Relaxed point defects in Ba2MgP2O8 (P21/c)

Each is one defect in a periodic cell, named by the atoms that it adds and removes. Nearby atoms may have rearranged, and its site needn't be the most stable one. Unless it was free, the lattice is the bulk crystal's, which may come from another functional.

One interstitial Ag atom (AgBa16Mg8O64P16, net moment 1 μB), relaxed in r2SCAN with the lattice free:
105
Lattice="5.4395 8.8595 -0.0675 5.2742 -8.7603 0.0117 15.9825 0.2193 -16.3947" pbc="T T T"
O 22.394 1.046 -16.158
Ba 20.17 -5.899 -16.07
O 17.123 1.034 -16.133
Ba 20.218 2.896 -16.136
P 20.074 8.267 -15.287
P 19.97 -0.553 -15.24
O 22.164 -4.47 -14.979
O 22.248 4.272 -15.046
O 18.936 7.268 -14.996
O 18.812 -1.517 -14.891
O 19.422 -7.993 -14.652
O 19.533 0.812 -14.65
O 21.26 -1.003 -14.505
O 15.909 -1.004 -14.436
Mg 17.513 0.329 -14.251
Mg 22.858 0.344 -14.325
O 19.008 3.662 -13.751
P 17.359 -5.177 -13.66
O 18.908 -5.11 -13.67
P 17.459 3.66 -13.698
O 22.335 2.206 -13.555
O 16.927 2.207 -13.542
Ba 14.534 -2.761 -12.676
Ba 19.969 -2.711 -12.707
O 16.806 -4.355 -12.471
O 12.734 -0.43 -12.467
O 17.002 4.51 -12.486
O 18.029 -0.233 -12.349
Ba 14.628 1.53 -12.027
Ba 20.052 1.62 -12.044
P 12.162 -0.761 -11.062
O 15.889 -0.739 -11.057
O 16.07 8.177 -11.131
P 17.422 -0.767 -11.029
O 17.951 -2.224 -10.85
O 12.642 -2.205 -10.731
Mg 17.17 -4.066 -10.493
Mg 17.347 4.784 -10.488
O 13.584 3.5 -10.356
O 13.472 -5.411 -10.259
O 15.363 5.26 -10.225
O 15.177 -3.571 -10.126
O 12.856 0.207 -10.075
O 16.001 2.886 -9.974
O 15.936 -5.885 -9.945
O 17.986 0.061 -9.848
P 14.773 -4.949 -9.55
P 14.902 3.906 -9.641
Ba 14.228 6.996 -8.582
Ba 14.28 -1.65 -8.53
O 12.092 -3.685 -8.395
O 12.131 5.118 -8.449
Ba 12.555 2.158 -8.154
O 14.66 4.003 -8.138
Ba 12.31 -6.827 -7.96
O 14.541 -4.931 -8.049
Ag 11.193 -0.428 -7.295
P 11.852 -3.616 -6.9
P 11.896 5.207 -6.945
O 14.14 0.341 -6.762
O 10.762 6.19 -6.604
O 10.677 -2.673 -6.518
O 8.586 0.109 -6.521
O 11.472 3.843 -6.354
O 11.413 -4.975 -6.31
O 13.142 -3.151 -6.179
O 13.206 5.663 -6.249
Mg 9.475 4.323 -6.062
Mg 9.418 -4.43 -5.997
O 8.724 2.465 -5.678
O 14.118 2.585 -5.678
P 14.649 1.128 -5.537
O 10.746 -7.764 -5.399
P 9.162 1.006 -5.396
O 10.698 0.892 -5.292
Ba 6.627 -1.331 -4.449
Ba 12.065 -1.396 -4.341
O 14.029 0.544 -4.235
O 8.516 0.588 -4.055
O 9.832 4.615 -4.062
O 9.807 -4.139 -4.006
Ba 12.104 3.026 -3.853
Ba 6.754 2.974 -3.795
O 4.361 -1.966 -2.918
O 9.733 -1.871 -2.938
O 7.694 -3.396 -2.822
P 9.242 -3.343 -2.805
O 7.792 5.358 -2.76
P 9.342 5.414 -2.831
Mg 3.824 -0.062 -2.225
Mg 9.17 -0.007 -2.213
O 5.438 1.249 -2.042
O 10.797 1.316 -2.047
O 7.246 8.256 -1.853
O 7.168 -0.549 -1.799
O 7.812 -7.041 -1.613
O 7.868 1.793 -1.566
O 4.5 -4.07 -1.486
O 4.493 4.797 -1.501
P 6.707 0.824 -1.255
P 6.642 -7.98 -1.231
Ba 6.46 -2.642 -0.378
O 9.665 -0.683 -0.371
Ba 6.519 6.168 -0.372
O 4.228 -0.751 -0.347
